Relaxed surfaces of RaMnO3 (P63/mmc)

Miller indices refer to the conventional cell with roughly a = 5.9 Å, c = 4.9 Å. A slab's termination, or an adsorbate's site, needn't be the most stable one. Unless it was free, the lattice is the bulk crystal's, which may come from another functional.

A (10-10) slab (8 Mn, 24 O and 8 Ra atoms), relaxed in r2SCAN+U with the first 20 atoms held:
40
Lattice="4.8676 0 0 0 5.8617 0 0 0 34.5289" pbc="T T F"
Ra 3.651 2.931 13.035
O 3.651 0 13.259
O 1.217 1.271 13.993
O 1.217 4.59 13.993
Mn 0 0 14.727
Mn 2.434 0 14.727
O 3.651 1.271 15.461
O 3.651 4.59 15.461
O 1.217 0 16.195
Ra 1.217 2.931 16.419
Ra 3.651 0 18.11
O 3.651 2.931 18.334
O 1.217 1.659 19.068
O 1.217 4.202 19.068
Mn 0 2.931 19.802
Mn 2.434 2.931 19.802
O 3.651 1.659 20.536
O 3.651 4.202 20.536
O 1.217 2.931 21.27
Ra 1.217 0 21.494
Ra 3.651 0 8.18
O 3.651 2.931 8.196
O 1.217 1.622 8.934
O 1.217 4.239 8.934
Mn 0.012 2.931 9.619
Mn 2.422 2.931 9.619
O 3.651 1.649 10.367
O 3.651 4.213 10.367
O 1.217 2.931 11.117
Ra 1.217 0 11.378
Ra 3.651 2.931 23.151
O 3.651 0 23.412
O 1.217 1.282 24.162
O 1.217 4.58 24.162
Mn 2.446 0 24.91
Mn 4.856 0 24.91
O 3.651 1.308 25.595
O 3.651 4.553 25.595
O 1.217 0 26.333
Ra 1.217 2.931 26.349

A (10-11) slab (12 Mn, 36 O and 12 Ra atoms), relaxed in r2SCAN+U with the first 24 atoms held:
60
Lattice="7.6192 0 0 3.1097 10.8191 0 0 0 26.4597" pbc="T T F"
O 6.965 1.523 11.473
O 5.987 3.871 11.473
O 4.71 6.933 11.473
O 3.732 9.28 11.473
Mn 5.209 2.169 11.843
Mn 2.955 7.579 11.843
O 4.432 0.468 12.214
O 3.454 2.815 12.214
O 2.177 5.877 12.214
O 8.818 8.224 12.214
Ra 8.242 3.432 13.307
Ra 5.987 8.842 13.307
O 1.899 0.79 13.462
O 7.264 6.199 13.462
Mn 3.655 1.521 13.6
Mn 9.019 6.931 13.6
O 5.41 2.253 13.738
O 3.155 7.662 13.738
Ra 4.432 5.02 13.893
Ra 9.797 10.429 13.893
O 3.855 0.227 14.986
O 2.877 2.574 14.987
O 9.22 5.637 14.986
O 8.242 7.984 14.987
O 2.05 4.027 7.675
O 7.414 9.437 7.675
Mn 8.265 3.443 8.342
Mn 6.01 8.852 8.342
O 7.57 1.772 8.73
O 6.589 4.126 8.73
O 5.315 7.182 8.73
O 4.334 9.535 8.73
Ra 3.876 4.788 9.53
Ra 9.241 10.198 9.53
O 5 2.082 9.972
O 2.745 7.492 9.972
Mn 6.738 2.806 10.063
Mn 4.483 8.216 10.063
O 8.586 3.577 10.155
O 6.332 8.986 10.155
Ra 2.091 0.87 10.537
Ra 7.455 6.28 10.537
Mn 2.083 0.897 15.403
Mn 7.447 6.306 15.403
O 6.712 4.542 15.625
O 4.457 9.952 15.625
O 7.991 1.527 15.837
O 5.736 6.937 15.837
Ra 5.343 2.08 16.649
Ra 3.088 7.49 16.649
O 4.258 4.859 17.025
O 9.623 10.269 17.025
O 2.369 0.876 17.245
Ra 1.52 3.776 17.226
Mn 6.004 5.253 17.152
O 7.734 6.286 17.245
Ra 6.885 9.185 17.226
Mn 3.749 10.663 17.152
O 6.541 3.982 18.202
O 4.286 9.392 18.202

A (10-12) slab (12 Mn, 36 O and 12 Ra atoms, net moment 4 μB), relaxed in r2SCAN+U with the first 22 atoms held:
60
Lattice="5.8617 0 0 0 11.2572 0 0 0 29.087" pbc="T T F"
O 1.271 8.236 12.349
O 4.59 8.236 12.349
O 2.931 3.269 12.666
Ra 0 3.471 12.763
Mn 2.931 1.419 13.129
Mn 0 7.048 13.129
Ra 0 10.625 13.495
O 2.931 10.826 13.591
O 1.271 5.86 13.909
O 4.59 5.86 13.909
O 1.659 1.555 14.544
O 4.202 1.555 14.544
O 0 7.845 14.861
Ra 2.931 8.047 14.958
Mn 2.931 0.367 15.323
Mn 0 5.995 15.323
Ra 2.931 3.944 15.689
O 0 4.145 15.786
O 1.659 10.436 16.103
O 4.202 10.436 16.103
O 1.271 6.131 16.738
O 4.59 6.131 16.738
O 0.069 10.505 7.64
O 2.94 5.094 8.046
Mn 0.004 9.084 8.607
Mn 2.935 3.497 8.71
Ra 0 5.553 8.719
O 2.936 1.617 9.212
Ra 0.006 1.226 9.402
O 1.262 7.964 9.516
O 4.603 7.96 9.515
O 1.591 3.634 10.15
O 4.276 3.635 10.155
O 5.857 9.998 10.615
Ra 2.93 10.008 10.738
Mn 2.934 2.463 10.9
Mn 5.86 8.168 10.912
Ra 2.931 6.007 11.371
O 0 6.249 11.395
O 1.666 1.274 11.717
O 4.198 1.275 11.718
O 2.915 1.231 16.999
Ra 0.041 1.438 16.991
Mn 0.13 4.857 17.538
Mn 3.079 10.711 17.603
Ra 5.838 8.759 17.715
O 1.504 3.82 18.059
O 3.118 8.882 18.308
O 4.704 3.659 18.406
O 4.388 11.164 18.692
O 1.667 10.858 18.93
Ra 2.821 6.14 19.128
O 0.044 5.654 19.323
Mn 2.421 9.56 19.876
Ra 2.876 1.868 19.978
Mn 5.385 4.109 19.996
O 1.334 8.335 20.144
O 0.458 2.959 20.675
O 3.986 4.325 20.85
O 3.202 10.071 21.166

A (11-22) slab (12 Mn, 36 O and 12 Ra atoms), relaxed in r2SCAN+U with the first 20 atoms held:
60
Lattice="7.6192 0 0 0 10.1504 0 0 0 26.3421" pbc="T T F"
O 5.41 5.809 11.705
O 1.601 9.416 11.705
Mn 7.464 0 11.829
Mn 3.655 5.075 11.829
O 5.709 0.734 11.953
O 1.899 4.341 11.953
Ra 2.877 1.692 12.765
Ra 6.687 3.384 12.765
O 2.877 6.543 12.765
O 6.687 8.682 12.765
O 0.046 0.734 13.577
O 3.855 4.341 13.577
Mn 5.909 0 13.701
Mn 2.1 5.075 13.701
O 0.344 5.809 13.825
O 4.154 9.416 13.825
O 5.132 1.468 14.637
O 1.322 3.607 14.637
Ra 5.132 6.767 14.637
Ra 1.322 8.459 14.637
O 4.267 0.405 7.267
O 0.457 4.67 7.267
Mn 2.867 0.036 8.078
Mn 6.677 5.039 8.078
O 1.198 0.825 8.244
O 5.008 4.25 8.244
Ra 5.989 1.604 9.021
Ra 2.179 3.472 9.021
O 5.995 6.48 9.017
O 2.185 8.745 9.017
O 3.224 0.764 9.743
O 7.034 4.311 9.743
Mn 1.372 0.011 9.935
Mn 5.182 5.064 9.935
O 3.443 5.782 10.102
O 7.253 9.443 10.102
O 0.625 1.479 10.905
O 4.435 3.596 10.905
Ra 0.55 6.836 10.897
Ra 4.359 8.389 10.897
O 2.332 5.816 15.458
O 6.142 9.41 15.458
Mn 0.557 5.121 15.609
Mn 4.366 10.105 15.609
O 2.585 0.656 15.682
O 6.394 4.419 15.682
O 7.467 6.611 16.534
O 3.658 8.614 16.534
Ra 7.454 1.842 16.605
Ra 3.645 3.234 16.605
O 4.565 0.654 17.326
O 0.756 4.422 17.326
Mn 2.645 0.097 17.423
Mn 6.455 4.979 17.423
O 4.988 6.015 17.642
O 1.178 9.211 17.642
Ra 2.369 6.708 17.936
Ra 6.179 8.517 17.936
O 2.094 1.534 18.166
O 5.904 3.541 18.166

A (10-11) slab (12 Mn, 36 O and 12 Ra atoms, net moment 2 μB), relaxed in r2SCAN+U with the first 22 atoms held:
60
Lattice="7.6192 0 0 3.1097 10.8191 0 0 0 27.2006" pbc="T T F"
Mn 8.319 3.465 11.844
Mn 6.064 8.875 11.844
O 7.542 1.764 12.214
O 6.564 4.111 12.214
O 5.287 7.174 12.214
O 4.309 9.521 12.214
Ra 3.732 4.728 13.308
Ra 9.097 10.138 13.308
O 5.009 2.086 13.463
O 2.754 7.495 13.463
Mn 6.764 2.817 13.6
Mn 4.51 8.227 13.6
O 8.52 3.549 13.738
O 6.265 8.958 13.738
Ra 2.177 0.906 13.893
Ra 7.542 6.316 13.893
O 6.965 1.523 14.987
O 5.987 3.871 14.987
O 4.71 6.933 14.987
O 3.732 9.28 14.987
Mn 5.209 2.169 15.357
Mn 2.955 7.579 15.357
O 5.152 5.38 7.702
Mn 3.746 4.757 8.332
O 3.066 3.069 8.682
O 2.068 5.437 8.708
O 8.079 3.352 9.948
Ra 6.724 5.922 9.898
O 5.896 8.826 9.897
Mn 2.191 4.074 10.007
O 9.311 10.25 9.97
Ra 1.194 0.54 10.053
Mn 7.65 9.559 10.079
O 4.063 4.863 10.151
Ra 5.087 2.153 10.675
Ra 2.874 7.514 10.673
O 2.439 2.794 11.407
O 9.094 5.153 11.421
O 7.842 8.159 11.432
O 6.778 10.662 11.43
O 8.85 8.303 15.542
O 3.427 2.864 15.565
O 4.439 0.49 15.686
O 2.174 5.938 15.794
O 1.896 0.815 16.789
Ra 8.212 3.53 16.805
Ra 5.956 8.935 16.894
Mn 3.406 1.757 17.021
O 7.241 6.417 16.961
O 5.327 2.295 17.185
Mn 8.955 7.322 17.192
O 3.157 7.841 17.199
Ra 9.909 10.598 17.255
Ra 4.134 5.09 17.81
O 8.325 8.704 18.071
O 2.81 2.85 18.216
Mn 7.222 6.115 18.73
O 8.983 6.172 18.714
O 6.684 4.559 18.817
O 6.065 7.143 19.257

A (11-22) slab (12 Mn, 36 O and 12 Ra atoms), relaxed in r2SCAN+U with the first 24 atoms held:
60
Lattice="7.6192 0 0 0 10.1504 0 0 0 27.1543" pbc="T T F"
Ra 5.987 1.692 11.705
Ra 2.177 3.384 11.705
O 5.987 6.543 11.705
O 2.177 8.682 11.705
O 3.155 0.734 12.517
O 6.965 4.341 12.517
Mn 1.4 0 12.641
Mn 5.209 5.075 12.641
O 3.454 5.809 12.765
O 7.264 9.416 12.765
O 0.622 1.468 13.577
O 4.432 3.607 13.577
Ra 0.622 6.767 13.577
Ra 4.432 8.459 13.577
O 5.41 5.809 14.389
O 1.601 9.416 14.389
Mn 7.464 0 14.513
Mn 3.655 5.075 14.513
O 5.709 0.734 14.637
O 1.899 4.341 14.637
Ra 2.877 1.692 15.45
Ra 6.687 3.384 15.45
O 2.877 6.543 15.45
O 6.687 8.682 15.45
O 1.398 6.676 8.256
O 6.213 0.275 8.437
Ra 1.146 1.818 8.359
O 2.244 4.19 8.774
O 2.871 9.528 8.934
Mn 4.604 0.126 8.991
Mn 0.795 5.214 8.956
O 6.544 5.838 9.076
Ra 3.791 6.423 9.532
O 3.77 1.473 9.835
O 7.465 3.533 9.842
Ra 7.563 8.286 9.887
O 4.774 9.407 10.563
Mn 6.717 4.996 10.722
O 0.901 5.725 10.706
Mn 2.949 10.113 10.749
O 1.221 0.716 10.84
O 4.962 4.319 10.947
O 0.093 0.756 16.208
O 3.834 4.36 16.314
Mn 5.957 0.079 16.432
Mn 2.106 5.113 16.405
O 4.153 9.501 16.448
O 0.281 5.819 16.591
O 5.209 1.542 17.312
O 1.284 3.602 17.319
Ra 5.111 6.94 17.268
Ra 1.264 8.803 17.623
O 6.13 9.387 18.078
Mn 0.451 4.949 18.163
O 2.183 5.698 18.22
Mn 4.259 10.011 18.198
O 2.811 0.885 18.38
O 6.461 4.8 18.717
Ra 3.908 3.257 18.795
O 3.656 8.55 18.898

A (10-12) slab (12 Mn, 36 O and 12 Ra atoms, net moment 0.3 μB), relaxed in r2SCAN+U with the first 20 atoms held:
60
Lattice="5.8617 0 0 0 11.2572 0 0 0 28.4523" pbc="T T F"
O 1.271 8.236 12.349
O 4.59 8.236 12.349
O 2.931 3.269 12.666
Ra 0 3.471 12.763
Mn 2.931 1.419 13.129
Mn 0 7.048 13.129
Ra 0 10.625 13.495
O 2.931 10.826 13.591
O 1.271 5.86 13.909
O 4.59 5.86 13.909
O 1.659 1.555 14.544
O 4.202 1.555 14.544
O 0 7.845 14.861
Ra 2.931 8.047 14.958
Mn 2.931 0.367 15.323
Mn 0 5.995 15.323
Ra 2.931 3.944 15.689
O 0 4.145 15.786
O 1.659 10.436 16.103
O 4.202 10.436 16.103
O 2.931 5.15 8.032
O 1.309 10.229 8.222
O 4.552 10.229 8.222
Ra 0 5.637 8.629
Mn 2.931 3.56 8.723
Mn 0 9.377 8.778
O 2.931 1.693 9.196
Ra 0 1.316 9.368
O 1.228 7.905 9.54
O 4.634 7.905 9.54
O 1.582 3.669 10.155
O 4.28 3.669 10.155
O 0 9.96 10.509
Ra 2.931 10.034 10.473
Mn 2.931 2.489 10.898
Mn 0 8.072 10.908
Ra 2.931 6.074 11.296
O 0 6.228 11.4
O 1.66 1.292 11.705
O 4.202 1.292 11.705
O 1.264 6.075 16.797
O 4.598 6.075 16.797
Ra 0 1.266 17.001
O 2.931 1.209 17.051
Mn 0 4.932 17.536
Mn 2.931 10.606 17.551
O 2.931 8.738 17.917
Ra 0 8.677 18.072
O 1.292 3.635 18.396
O 4.57 3.635 18.396
O 1.678 10.805 18.905
O 4.184 10.805 18.905
O 0 5.6 19.295
Ra 2.931 6.173 19.275
Mn 0 3.76 19.641
Mn 2.931 9.288 19.675
Ra 2.931 1.656 19.874
O 1.635 8.311 20.203
O 4.227 8.311 20.203
O 0 2.466 20.713

A (20-21) slab (20 Mn, 60 O and 20 Ra atoms), relaxed in r2SCAN+U with the first 38 atoms held:
100
Lattice="11.3637 0 0 -3.0236 11.3246 0 0 0 27.3491" pbc="T T F"
O 7.746 5.098 12.163
O 6.234 10.76 12.163
Ra 8.602 2.293 12.362
Ra 7.09 7.955 12.362
O 2.92 2.494 12.461
Mn 3.962 4.088 12.549
O 2.264 4.95 12.461
O 1.408 8.156 12.461
Mn 2.45 9.75 12.549
O 0.752 10.613 12.461
O 6.517 0.02 12.638
O 5.661 3.225 12.637
O 5.005 5.682 12.638
O 4.149 8.888 12.637
Ra 0.835 0.22 12.737
Ra -0.677 5.882 12.737
O 0.179 3.078 12.935
O -1.333 8.74 12.935
Mn 1.877 3.531 13.675
Mn 0.365 9.193 13.675
O 3.575 3.984 14.414
O 2.064 9.647 14.414
Ra 4.432 1.18 14.612
Ra 2.92 6.842 14.612
O 10.113 1.38 14.711
O 9.458 3.837 14.712
O 8.602 7.043 14.711
O 7.946 9.499 14.712
Mn -0.208 2.974 14.8
Mn -1.72 8.637 14.8
O 1.49 2.112 14.888
O 0.835 4.569 14.888
O -0.021 7.774 14.888
O -0.677 10.231 14.888
Ra 6.517 4.769 14.987
Ra 5.005 10.431 14.987
O 7.373 1.964 15.186
O 5.861 7.627 15.186
O 4.087 0.948 7.901
O 0.906 1.37 7.937
O -1.533 10.215 8.049
Mn 2.494 0.471 8.062
O -0.18 4.357 8.185
Ra 9.279 2.499 8.312
O 7.074 10.918 8.449
O 8.668 5.307 8.459
Ra 7.536 8.072 8.491
Mn 0.406 0.008 9.126
Mn -0.912 5.53 9.233
O 2.237 0.484 9.878
O 0.591 6.254 9.94
Ra 1.399 3.334 10.119
O 7.978 0.425 10.225
O 7.142 3.613 10.216
O 6.476 6.109 10.2
O 5.612 9.25 10.22
O 10.754 1.124 10.329
Mn 8.167 5.249 10.254
O 9.216 6.85 10.339
Ra -0.26 8.944 10.302
Mn 6.622 10.862 10.282
Ra 5.121 1.341 10.441
O 8.331 9.959 10.404
O 9.866 4.326 10.48
O 4.314 4.193 10.701
Ra 3.362 6.949 10.653
O 2.812 9.827 10.703
Mn 6.069 4.646 11.384
Mn 4.537 10.301 11.392
Mn 9.069 2.424 15.957
Mn 7.537 8.079 15.966
O -0.569 2.897 16.646
O -2.071 8.531 16.648
Ra -1.12 5.776 16.697
Ra 0.146 0.059 16.908
O 5.275 2.765 16.945
O 3.741 8.398 16.869
O 5.875 0.276 17.021
Ra 2.502 3.782 17.047
O 4.39 5.874 17.01
O 8.652 0.974 17.124
Mn 6.984 1.862 17.067
O 7.994 3.475 17.129
O 7.13 6.615 17.149
Mn 5.44 7.476 17.095
O 6.464 9.111 17.133
Ra 0.844 9.39 17.23
O 1.651 6.471 17.41
O 3.029 0.916 17.471
Mn 3.155 7.194 18.117
Mn 4.86 1.392 18.223
O 6.532 1.806 18.9
Ra 6.07 4.652 18.859
O 4.938 7.417 18.89
Ra 4.33 10.225 19.036
O 2.424 8.368 19.164
Mn 2.771 0.931 19.287
O 3.776 2.51 19.3
O 4.359 0.031 19.413
O 1.177 0.459 19.448

A (21-32) slab (16 Mn, 48 O and 16 Ra atoms, net moment 4 μB), relaxed in r2SCAN+U with the first 30 atoms held:
80
Lattice="7.6192 0 0 -1.3999 12.6144 0 0 0 27.7736" pbc="T T F"
O 0.901 1.413 11.645
O 4.309 7.573 11.845
O 5.565 11.735 12.28
O 2.754 5.28 12.48
Ra -0.077 4.027 12.565
O 3.032 10.514 12.698
Mn 4.51 5.944 12.816
Mn 3.81 12.252 12.816
O 5.987 1.374 12.934
Ra 1.477 7.861 13.067
O 6.265 6.609 13.152
O 3.454 0.154 13.352
O 4.71 4.316 13.787
O 0.499 10.476 13.987
Ra 5.287 9.223 14.072
O 2.177 3.096 14.204
Mn 2.955 4.833 14.323
Mn 2.255 11.14 14.323
O 3.732 6.57 14.441
Ra 0.622 0.442 14.574
O 4.01 11.804 14.659
O 1.199 5.35 14.858
O 2.455 9.511 15.294
O 7.264 3.057 15.493
Ra 4.432 1.804 15.578
O -0.077 8.291 15.711
Mn 1.4 3.721 15.829
Mn 0.7 10.028 15.829
O 1.477 11.765 15.948
Ra 5.987 5.638 16.08
O 0.557 2.461 7.961
O 0.966 7.618 8.184
Mn 1.545 9.436 8.247
Ra 5.055 0.732 8.334
Mn 2.351 2.975 8.302
O 4.022 3.626 8.297
O 2.726 10.79 8.254
Ra 6.566 4.735 8.762
O -0.159 9.811 8.918
O 2.511 1.324 9.301
O 5.864 7.447 9.467
O 7.495 0.161 9.678
Mn 0.724 1.884 9.743
Ra 2.833 6.164 9.782
Mn 0.083 8.157 9.761
O 1.471 3.677 9.969
Ra 4.587 9.938 10.162
O 6.557 2.388 10.31
O 1.797 8.749 10.301
O 0.191 6.46 10.741
O 5.004 0.082 10.965
Ra 0.732 11.42 11
O 5.26 5.286 11.186
Mn 6.782 0.763 11.303
Mn 6.082 7.042 11.28
O -0.766 8.745 11.422
Ra 3.646 2.605 11.67
O 3.15 4.393 16.164
O -1.04 10.607 16.354
O 1.577 2.127 16.896
O 4.937 8.292 16.927
Ra 2.005 7.057 17.086
O 6.623 0.862 17.272
Mn -0.29 2.754 17.376
O 0.64 4.39 17.433
Mn -0.866 8.966 17.395
O 5.636 3.319 17.593
Ra 3.771 10.741 17.596
O 0.902 9.626 17.669
O 6.799 7.36 18.328
O 4.379 6.154 18.445
Ra -0.064 12.142 18.484
Mn 4.98 7.743 18.645
Ra 3.303 3.702 18.765
O 5.957 9.622 18.847
Mn 6.006 1.124 18.924
O 4.307 1.183 18.898
O 7.324 2.228 19.24
O 3.702 8.548 19.342
O 5.049 12.33 19.631

A (21-32) slab (16 Mn, 48 O and 16 Ra atoms), relaxed in r2SCAN+U with the first 32 atoms held:
80
Lattice="7.6192 0 0 -1.3999 12.6144 0 0 0 27.5376" pbc="T T F"
Mn 2.955 4.833 11.509
Mn 2.255 11.14 11.509
O 3.732 6.57 11.627
Ra 0.622 0.442 11.76
O 4.01 11.804 11.845
O 1.199 5.35 12.044
O 2.455 9.511 12.48
O 7.264 3.057 12.679
Ra 4.432 1.804 12.764
O -0.077 8.291 12.897
Mn 1.4 3.721 13.015
Mn 0.7 10.028 13.015
O 1.477 11.765 13.134
Ra 5.987 5.638 13.267
O 3.155 4.385 13.352
O -1.056 10.545 13.551
O 1.601 2.092 13.987
O 5.009 8.252 14.186
Ra 2.177 6.999 14.271
O 6.687 0.872 14.404
Mn -0.155 2.609 14.522
Mn -0.855 8.916 14.522
O 0.622 4.346 14.64
Ra 3.732 10.834 14.773
O 0.901 9.581 14.858
O 5.709 3.126 15.058
O -0.654 7.288 15.493
O 4.154 0.833 15.693
Ra -0.077 12.195 15.778
O 4.432 6.068 15.91
Mn 5.909 1.498 16.029
Mn 5.209 7.805 16.029
O -0.424 6.474 7.551
O 5.03 0.156 8.155
Mn 6.826 0.681 8.464
O 0.891 1.301 8.49
Ra 0.604 11.243 8.548
O 5.153 4.582 8.552
Mn 6.297 7.29 8.6
O 4.55 7.273 8.722
Ra 3.532 2.51 8.902
O -0.647 8.803 8.947
O 5.604 11.684 9.505
O 2.737 5.189 9.669
Ra -0.178 3.903 9.794
Mn 4.56 5.666 9.791
O 2.981 10.503 9.894
Mn 3.83 12.247 9.952
O 5.972 1.42 10.135
O 6.37 6.456 10.187
Ra 1.581 7.728 10.383
O 3.43 0.135 10.505
O 4.687 4.249 11.06
Ra 5.236 9.221 11.24
O 0.493 10.478 11.172
O 2.15 3.059 11.4
O 6.014 9.578 16.137
Ra 2.928 3.416 16.298
O 0.052 2.16 16.366
O 3.478 8.389 16.477
O 4.734 12.503 17.033
Ra 6.583 4.909 17.154
O 1.794 6.182 17.349
O 2.192 11.218 17.403
Mn 4.334 0.391 17.585
O 5.183 2.134 17.644
Mn 3.604 6.972 17.747
Ra 0.722 8.733 17.746
O 5.427 7.448 17.869
O 2.56 0.954 18.032
O 1.192 3.835 18.59
Ra 4.632 10.128 18.636
O 3.613 5.366 18.818
Mn 1.865 5.349 18.936
Ra -0.059 1.394 18.99
O 3.011 8.056 18.985
O -0.347 11.337 19.048
Mn 1.338 11.956 19.073
O 3.134 12.481 19.383
O 0.964 6.168 19.98
